Relaxed structures: CH on SnSe

In the stack, the two sheets are strained by up to about 3% to share a cell.

The stack (C26H26Se8Sn8), relaxed in r2SCAN+rVV10:
68
Lattice="9.0394 0 0 -4.5197 8.1204 0 0 0 22.3349" pbc="T T F"
Sn 2.439 2.03 6.991
Sn 6.959 2.03 6.991
Sn -2.081 6.09 6.991
Sn 2.439 6.09 6.991
Se 4.34 0 7.233
Se 8.859 0 7.235
Se -0.18 4.06 7.232
Se 4.34 4.06 7.234
Se 2.086 2.03 9.68
Se 6.605 2.031 9.682
Se -2.434 6.091 9.682
Se 2.087 6.089 9.682
Sn 0.176 0 9.918
Sn 0.173 4.06 9.915
Sn 4.695 4.061 9.918
Sn 0.177 8.119 9.914
H 4.134 0.377 12.67
H 6.572 1.001 12.662
H -0.036 1.626 12.662
H 2.399 2.25 12.663
H 4.832 2.872 12.665
H -1.774 3.498 12.66
H 0.662 4.124 12.67
H 3.092 4.749 12.662
H 5.529 5.375 12.663
H -1.079 5.998 12.66
H 1.357 6.621 12.663
H 3.786 7.245 12.664
H -2.814 7.871 12.662
C 4.136 0.377 13.777
C 6.57 1.001 13.769
C -0.036 1.627 13.77
C 2.398 2.251 13.77
C 4.831 2.875 13.773
C -1.775 3.501 13.768
C 0.66 4.125 13.777
C 3.093 4.75 13.77
C 5.526 5.375 13.771
C -1.079 5.999 13.768
C 1.354 6.624 13.771
C 3.788 7.248 13.772
C -2.817 7.873 13.77
C 0.308 0.171 14.227
C 2.742 0.796 14.228
C 5.176 1.42 14.229
C 7.609 2.045 14.226
C 1.005 2.669 14.229
C 3.437 3.294 14.228
C 5.871 3.919 14.227
C -0.735 4.544 14.227
C 1.7 5.169 14.229
C 4.132 5.793 14.228
C -2.473 6.417 14.226
C -0.04 7.042 14.229
C 2.394 7.667 14.228
H 0.308 0.173 15.334
H 2.74 0.797 15.334
H 5.176 1.422 15.336
H 7.609 2.046 15.333
H 1.003 2.67 15.335
H 3.437 3.296 15.334
H 5.87 3.921 15.334
H -0.737 4.545 15.334
H 1.699 5.17 15.335
H 4.132 5.794 15.334
H -2.474 6.419 15.333
H -0.04 7.042 15.335
H 2.393 7.668 15.334
